Relaxed structures: P63mc InN(11-20) on P-3m1 Ba3MgNb2O9(10-12)

2 cells of InN(11-20) on 1 of Ba3MgNb2O9(10-12), with [0001] along [1-210]; the film is strained by +0.7% and −0.3% in the plane and −0.1% along its normal. The learned potential PET-MAD placed the film on the substrate, for up to three pairs of terminations. DFT then relaxed up to 6 Å on each side of the interface, with the rest of the substrate held and the rest of the film rigid, and the same atoms of each slab alone.

The interface (21 Ba, 52 In, 7 Mg, 52 N, 14 Nb and 63 O atoms), relaxed in r2SCAN+rVV10:
209
Lattice="5.7618 0 0 0 12.2314 0 0 0 56" pbc="T T F"
O 1.43 2.07 6.776
O 4.348 2.088 6.773
O 4.445 10.164 6.9
Ba 0.026 0.127 7.789
Nb 2.893 2.198 7.827
O 2.773 8.171 7.933
Ba 0.01 3.931 8.02
O 2.886 4.183 8.012
Ba 0.065 8.261 8.148
O 2.873 12.175 8.11
Nb 3.094 10.21 8.166
Mg 2.879 6.175 8.351
O 1.332 10.17 9.214
O 1.422 2.145 9.543
O 4.339 2.12 9.534
O 1.355 6.129 9.524
O 4.418 6.193 9.502
O 4.197 10.107 9.634
O 0.003 0.072 10.907
Ba 2.873 0.082 10.923
Nb 5.761 6.157 10.906
Mg 0.028 10.224 10.934
Nb 0 1.975 10.97
Ba 2.879 4.02 10.961
O 5.743 4.153 10.974
O 0.029 8.103 10.98
Ba 2.862 8.189 11.003
O 1.401 2.075 12.337
O 4.36 2.075 12.337
O 1.441 6.142 12.391
O 4.321 6.142 12.391
O 1.48 10.208 12.445
O 4.282 10.208 12.445
Ba 0 0.023 13.834
Mg 2.881 2.062 13.833
Ba 0 4.101 13.833
O 2.881 4.166 13.818
Ba 0 8.177 13.833
O 2.881 8.177 13.833
Nb 2.881 10.267 13.761
O 2.881 12.189 13.849
Nb 2.881 6.088 13.906
O 1.48 6.147 15.222
O 4.282 6.147 15.222
O 1.401 2.048 15.33
O 4.36 2.048 15.33
O 1.441 10.213 15.276
O 4.321 10.213 15.276
Nb 0 2.107 16.646
O 0 0.017 16.718
Ba 2.881 0.017 16.718
O 0 4.029 16.734
Ba 2.881 4.094 16.719
Mg 0 6.133 16.718
O 0 8.238 16.703
Ba 2.881 8.172 16.718
Nb 0 10.159 16.791
O 1.401 10.218 18.107
O 4.36 10.218 18.107
O 1.441 2.053 18.161
O 4.321 2.053 18.161
O 1.48 6.119 18.215
O 4.282 6.119 18.215
Nb 2.881 6.179 19.531
Ba 0 0.012 19.603
O 2.881 0.077 19.588
Ba 0 4.089 19.603
O 2.881 4.089 19.603
O 2.881 8.1 19.619
Ba 0 8.165 19.604
Mg 2.881 10.204 19.603
Nb 2.881 1.999 19.676
O 1.48 2.058 20.992
O 4.282 2.058 20.992
O 1.441 6.124 21.046
O 4.321 6.124 21.046
O 1.401 10.191 21.1
O 4.36 10.191 21.1
Nb 0.019 10.265 22.428
Ba 2.872 0.01 22.518
Mg 5.731 2.063 22.508
Ba 2.852 4.061 22.472
O 0.007 4.156 22.452
Nb 0.009 6.083 22.532
O 5.747 8.136 22.48
Ba 2.897 8.208 22.462
O 5.751 12.187 22.504
O 4.079 2.152 23.854
O 1.389 6.106 23.889
O 4.41 6.081 23.919
O 1.439 10.159 23.881
O 4.356 10.205 23.958
O 1.325 2.047 24.191
Mg 2.916 6.11 25.166
O 2.796 8.158 25.169
O 2.976 0.028 25.301
Ba 5.713 12.227 25.342
Nb 2.911 2.096 25.364
Ba 5.725 4.104 25.366
Ba 0.156 8.217 25.388
O 2.705 4.066 25.497
Nb 2.942 10.094 25.484
O 4.603 2.17 26.366
O 1.49 10.45 26.617
O 4.22 9.641 26.767
N 1.99 1.697 27.697
N 4.723 5.928 27.721
N 1.802 7.811 27.97
In 3.889 7.926 28.117
In 1.341 11.915 28.213
N 5.014 11.97 28.217
In 4.076 1.569 28.281
In 0.99 5.972 28.332
In 1.243 2.676 29.564
In 4.072 4.843 29.593
N 1.921 4.722 29.734
N 4.854 2.859 29.78
N 4.82 8.808 29.823
In 1.209 8.858 29.763
In 4.212 10.864 29.788
N 2.05 10.825 29.88
N 1.957 1.749 31.437
In 4.141 1.741 31.515
In 1.214 5.749 31.549
N 4.803 5.755 31.46
N 1.93 7.783 31.525
In 4.099 7.793 31.561
In 1.261 11.932 31.556
N 4.861 11.937 31.577
In 1.255 2.718 33.285
N 4.845 2.719 33.284
N 1.965 4.757 33.284
In 4.136 4.758 33.284
In 1.255 8.833 33.285
N 4.845 8.834 33.284
N 1.965 10.873 33.284
In 4.136 10.874 33.284
N 1.965 1.699 35.053
In 4.136 1.7 35.053
In 1.255 5.775 35.053
N 4.845 5.776 35.053
N 1.965 7.815 35.053
In 4.136 7.816 35.053
In 1.255 11.891 35.053
N 4.845 11.892 35.053
In 1.255 2.718 36.822
N 4.845 2.719 36.822
N 1.965 4.757 36.822
In 4.136 4.758 36.822
In 1.255 8.833 36.822
N 4.845 8.834 36.822
N 1.965 10.873 36.822
In 4.136 10.874 36.822
N 1.965 1.699 38.591
In 4.136 1.7 38.59
In 1.255 5.775 38.591
N 4.845 5.776 38.591
N 1.965 7.815 38.591
In 4.136 7.816 38.59
In 1.255 11.891 38.591
N 4.845 11.892 38.591
In 1.255 2.718 40.36
N 4.845 2.719 40.359
N 1.965 4.757 40.36
In 4.136 4.758 40.359
In 1.255 8.833 40.36
N 4.845 8.834 40.359
N 1.965 10.873 40.36
In 4.136 10.874 40.359
N 1.965 1.699 42.129
In 4.136 1.7 42.128
In 1.255 5.775 42.129
N 4.845 5.776 42.128
N 1.965 7.815 42.129
In 4.136 7.816 42.128
In 1.255 11.891 42.129
N 4.845 11.892 42.128
In 1.255 2.718 43.898
N 4.845 2.719 43.897
N 1.965 4.757 43.898
In 4.136 4.758 43.897
In 1.255 8.833 43.898
N 4.845 8.834 43.897
N 1.965 10.873 43.898
In 4.136 10.874 43.897
In 4.128 1.689 45.636
In 1.248 5.785 45.636
In 4.128 7.805 45.636
In 1.248 11.901 45.636
N 1.954 1.711 45.674
N 4.836 5.764 45.674
N 1.954 7.826 45.674
N 4.836 11.88 45.674
N 4.849 2.707 47.429
N 1.969 4.767 47.429
N 4.849 8.823 47.429
N 1.969 10.883 47.429
In 1.255 2.746 47.471
In 4.136 4.728 47.473
In 1.255 8.862 47.471
In 4.136 10.843 47.473
In 3.999 1.492 48.969
In 1.119 5.979 48.972
In 3.999 7.608 48.969
In 1.119 12.095 48.972
N 1.973 1.74 49.217
N 4.854 5.731 49.22
N 1.973 7.856 49.217
N 4.854 11.847 49.22

The strained slab of P63mc InN(11-20) alone (52 In and 52 N atoms), relaxed in r2SCAN+rVV10:
104
Lattice="5.7618 0 0 0 12.2314 0 0 0 34.56" pbc="T T F"
N 1.941 1.747 6.653
N 4.822 5.749 6.651
N 1.941 7.863 6.653
N 4.822 11.865 6.651
In 3.978 1.521 6.88
In 1.097 5.976 6.879
In 3.978 7.637 6.88
In 1.097 12.091 6.879
N 4.829 2.724 8.44
In 1.233 2.751 8.401
In 4.114 4.747 8.4
N 1.948 4.773 8.44
N 4.829 8.84 8.44
In 1.233 8.867 8.401
N 1.948 10.889 8.44
In 4.114 10.862 8.4
N 1.937 1.722 10.204
In 4.11 1.702 10.225
In 1.229 5.796 10.225
N 4.818 5.776 10.203
N 1.937 7.838 10.204
In 4.11 7.818 10.225
In 1.229 11.912 10.225
N 4.818 11.892 10.203
In 1.236 2.729 11.973
N 4.826 2.73 11.973
N 1.946 4.769 11.973
In 4.117 4.77 11.973
In 1.236 8.845 11.973
N 4.826 8.846 11.973
N 1.946 10.884 11.973
In 4.117 10.885 11.973
N 1.946 1.711 13.742
In 4.117 1.712 13.742
In 1.236 5.787 13.742
N 4.826 5.788 13.742
N 1.946 7.827 13.742
In 4.117 7.828 13.742
In 1.236 11.903 13.742
N 4.826 11.904 13.742
In 1.236 2.729 15.511
N 4.826 2.73 15.511
N 1.946 4.769 15.511
In 4.117 4.77 15.511
In 1.236 8.845 15.511
N 4.826 8.846 15.511
N 1.946 10.884 15.511
In 4.117 10.885 15.511
N 1.946 1.711 17.28
In 4.117 1.712 17.279
In 1.236 5.787 17.28
N 4.826 5.788 17.28
N 1.946 7.827 17.28
In 4.117 7.828 17.279
In 1.236 11.903 17.28
N 4.826 11.904 17.28
In 1.236 2.729 19.049
N 4.826 2.73 19.049
N 1.946 4.769 19.049
In 4.117 4.77 19.048
In 1.236 8.845 19.049
N 4.826 8.846 19.049
N 1.946 10.884 19.049
In 4.117 10.885 19.048
N 1.946 1.711 20.818
In 4.117 1.712 20.817
In 1.236 5.787 20.818
N 4.826 5.788 20.817
N 1.946 7.827 20.818
In 4.117 7.828 20.817
In 1.236 11.903 20.818
N 4.826 11.904 20.817
In 1.236 2.729 22.587
N 4.826 2.73 22.586
N 1.946 4.769 22.587
In 4.117 4.77 22.586
In 1.236 8.845 22.587
N 4.826 8.846 22.586
N 1.946 10.884 22.587
In 4.117 10.885 22.586
In 4.109 1.7 24.325
In 1.229 5.796 24.325
In 4.109 7.816 24.325
In 1.229 11.912 24.325
N 1.935 1.722 24.363
N 4.817 5.775 24.363
N 1.935 7.838 24.363
N 4.817 11.891 24.363
N 4.83 2.718 26.118
N 1.95 4.779 26.118
N 4.83 8.834 26.118
N 1.95 10.895 26.118
In 1.236 2.758 26.16
In 4.117 4.739 26.162
In 1.236 8.873 26.16
In 4.117 10.855 26.162
In 3.98 1.504 27.658
In 1.1 5.991 27.661
In 3.98 7.619 27.658
In 1.1 12.106 27.661
N 1.954 1.752 27.906
N 4.835 5.743 27.909
N 1.954 7.867 27.906
N 4.835 11.858 27.909
